Relaxed structures from a DFT study of these cases:
- Ta (Im-3m)
- pseudomorphic Ta on bare MgO(100)

They can include metastable forms and reference structures, such as a clean host or a free molecule. Learned potentials proposed many of the starting structures, and made any amorphous part.

Whole layers (Mg3O3Ta, net moment 0.4 μB), relaxed in r2SCAN+rVV10 with the first 2 atoms held:
7
Lattice="2.9664 0 0 0 2.9664 0 0 0 26.2" pbc="T T F"
O 0 0 2
Mg 1.483 1.483 2.04
Mg 0 0 4.113
O 1.483 1.483 4.127
O 0 0 6.199
Mg 1.483 1.483 6.251
Ta 0 0 8.41

Whole layers (Mg3O3Ta, net moment 2.5 μB), relaxed in r2SCAN+rVV10 with the first 2 atoms held:
7
Lattice="2.9664 0 0 0 2.9664 0 0 0 26.2" pbc="T T F"
O 0 0 2
Mg 1.483 1.483 2.04
Mg 0 0 4.119
O 1.483 1.483 4.123
O 0 0 6.233
Mg 1.483 1.483 6.219
Ta 1.483 1.483 9.646

Whole layers (Mg3O3Ta, net moment 0.5 μB), relaxed in r2SCAN+rVV10 with the first 2 atoms held:
7
Lattice="2.9664 0 0 0 2.9664 0 0 0 26.2" pbc="T T F"
O 0 0 2
Mg 1.483 1.483 2.04
Mg 0 0 4.118
O 1.483 1.483 4.124
O 0 0 6.231
Mg 1.483 1.483 6.225
Ta 1.483 0 8.856

Whole layers (Mg3O3Ta, net moment 0.3 μB), relaxed in PBEsol with the first 2 atoms held:
7
Lattice="2.9664 0 0 0 2.9664 0 0 0 26.2" pbc="T T F"
O 0 0 2
Mg 1.483 1.483 2.04
Mg 0 0 4.126
O 1.483 1.483 4.144
O 0 0 6.231
Mg 1.483 1.483 6.283
Ta 0 0 8.423

Whole layers (Mg3O3Ta, net moment 0.1 μB), relaxed in rev-vdW-DF2 with the first 2 atoms held:
7
Lattice="2.9664 0 0 0 2.9664 0 0 0 26.2" pbc="T T F"
O 0 0 2
Mg 1.483 1.483 2.04
Mg 0 0 4.14
O 1.483 1.483 4.162
O 0 0 6.263
Mg 1.483 1.483 6.309
Ta 0 0 8.489

Whole layers (Mg3O3Ta2, net moment 0.2 μB), relaxed in r2SCAN+rVV10 with the first 2 atoms held:
8
Lattice="2.9664 0 0 0 2.9664 0 0 0 26.2" pbc="T T F"
O 0 0 2
Mg 1.483 1.483 2.04
Mg 0 0 4.114
O 1.483 1.483 4.126
O 0 0 6.206
Mg 1.483 1.483 6.24
Ta 0 0 8.567
Ta 1.483 1.483 10.622

Whole layers (Mg3O3Ta2), relaxed in r2SCAN+rVV10 with the first 2 atoms held:
8
Lattice="2.9664 0 0 0 2.9664 0 0 0 26.2" pbc="T T F"
O 0 0 2
Mg 1.483 1.483 2.04
Mg 0 0 4.118
O 1.483 1.483 4.124
O 0 0 6.231
Mg 1.483 1.483 6.223
Ta 1.483 0 9.225
Ta 0 1.483 11.194

Whole layers (Mg3O3Ta2), relaxed in r2SCAN+rVV10 with the first 2 atoms held:
8
Lattice="2.9664 0 0 0 2.9664 0 0 0 26.2" pbc="T T F"
O 0 0 2
Mg 1.483 1.483 2.04
Mg 0 0 4.12
O 1.483 1.483 4.122
O 0 0 6.237
Mg 1.483 1.483 6.21
Ta 1.483 1.483 10.17
Ta 0 0 12.131

Whole layers (Mg3O3Ta2), relaxed in r2SCAN+rVV10 with the first 2 atoms held:
8
Lattice="2.9664 0 0 0 2.9664 0 0 0 26.2" pbc="T T F"
O 0 0 2
Mg 1.483 1.483 2.04
Mg 0 0 4.115
O 1.483 1.483 4.128
O 2.966 0 6.209
Mg 1.485 1.483 6.241
Ta 0.034 0 8.58
Ta 1.925 1.484 10.593

Whole layers (Mg3O3Ta2), relaxed in PBEsol with the first 2 atoms held:
8
Lattice="2.9664 0 0 0 2.9664 0 0 0 26.2" pbc="T T F"
O 0 0 2
Mg 1.483 1.483 2.04
Mg 0 0 4.127
O 1.483 1.483 4.142
O 0 0 6.237
Mg 1.486 1.483 6.273
Ta 0.033 0.001 8.597
Ta 1.905 1.484 10.574

Whole layers (Mg3O3Ta2), relaxed in rev-vdW-DF2 with the first 2 atoms held:
8
Lattice="2.9664 0 0 0 2.9664 0 0 0 26.2" pbc="T T F"
O 0 0 2
Mg 1.483 1.483 2.04
Mg 0 0 4.143
O 1.483 1.483 4.159
O 2.966 0 6.269
Mg 1.485 1.483 6.302
Ta 0.031 2.966 8.667
Ta 1.915 1.483 10.675

Whole layers (Mg3O3Ta3), relaxed in r2SCAN+rVV10 with the first 2 atoms held:
9
Lattice="2.9664 0 0 0 2.9664 0 0 0 26.2" pbc="T T F"
O 0 0 2
Mg 1.483 1.483 2.04
Mg 0 0 4.11
O 1.483 1.483 4.13
O 0 0 6.207
Mg 1.483 1.483 6.24
Ta 0 0 8.466
Ta 1.483 1.483 10.733
Ta 0 0 12.777

Whole layers (Mg3O3Ta3), relaxed in r2SCAN+rVV10 with the first 2 atoms held:
9
Lattice="2.9664 0 0 0 2.9664 0 0 0 26.2" pbc="T T F"
O 0 0 2
Mg 1.483 1.483 2.04
Mg 0 0 4.118
O 1.483 1.483 4.123
O 0 0 6.236
Mg 1.483 1.483 6.218
Ta 1.483 0 8.878
Ta 0 1.483 11.011
Ta 1.483 0 13.082

Whole layers (Mg3O3Ta3), relaxed in r2SCAN+rVV10 with the first 2 atoms held:
9
Lattice="2.9664 0 0 0 2.9664 0 0 0 26.2" pbc="T T F"
O 0 0 2
Mg 1.483 1.483 2.04
Mg 0 0 4.12
O 1.483 1.483 4.122
O 0 0 6.239
Mg 1.483 1.483 6.21
Ta 1.483 1.483 10.227
Ta 0 0 12.312
Ta 1.483 1.483 14.402

Whole layers (Mg3O3Ta3), relaxed in r2SCAN+rVV10 with the first 2 atoms held:
9
Lattice="2.9664 0 0 0 2.9664 0 0 0 26.2" pbc="T T F"
O 0 0 2
Mg 1.483 1.483 2.04
Mg 0 0 4.112
O 1.483 1.483 4.129
O 0 0 6.206
Mg 1.484 1.483 6.24
Ta 0.02 0 8.481
Ta 1.69 1.483 10.709
Ta 0.513 2.966 12.728

Whole layers (Mg3O3Ta3), relaxed in PBEsol with the first 2 atoms held:
9
Lattice="2.9664 0 0 0 2.9664 0 0 0 26.2" pbc="T T F"
O 0 0 2
Mg 1.483 1.483 2.04
Mg 2.966 0 4.123
O 1.483 1.483 4.148
O 2.965 0 6.24
Mg 1.485 1.483 6.273
Ta 0.025 0 8.5
Ta 1.735 1.483 10.686
Ta 0.565 0 12.672

Whole layers (Mg3O3Ta3), relaxed in rev-vdW-DF2 with the first 2 atoms held:
9
Lattice="2.9664 0 0 0 2.9664 0 0 0 26.2" pbc="T T F"
O 0 0 2
Mg 1.483 1.483 2.04
Mg 0 0 4.138
O 1.483 1.483 4.164
O 0 0 6.27
Mg 1.485 1.483 6.3
Ta 0.025 0 8.563
Ta 1.724 1.483 10.783
Ta 0.567 0 12.804
